Relaxed crystal structures

HgInAlTe4 (I-4), relaxed in r2SCAN+rVV10:
{"group": "I-4", "cell": {"a": 6.19, "c": 12.27}, "sites": [["Hg", "2a", 0, 0, 0], ["In", "2c", 0, 0.5, 0.25], ["Al", "2b", 0, 0, 0.5], ["Te", "8g", 0.209, 0.2607, 0.6326]]}

ZnInAlTe4 (I-4), relaxed in r2SCAN+rVV10:
{"group": "I-4", "cell": {"a": 6.156, "c": 11.905}, "sites": [["Zn", "2a", 0, 0, 0], ["In", "2b", 0, 0, 0.5], ["Al", "2c", 0, 0.5, 0.25], ["Te", "8g", 0.2284, 0.2498, 0.862]]}

CuInGeTe4 (I-4), relaxed in r2SCAN+rVV10:
{"group": "I-4", "cell": {"a": 6.16, "c": 11.593}, "sites": [["Cu", "2a", 0, 0, 0], ["In", "2b", 0, 0, 0.5], ["Ge", "2c", 0, 0.5, 0.25], ["Te", "8g", 0.2411, 0.2236, 0.1352]]}
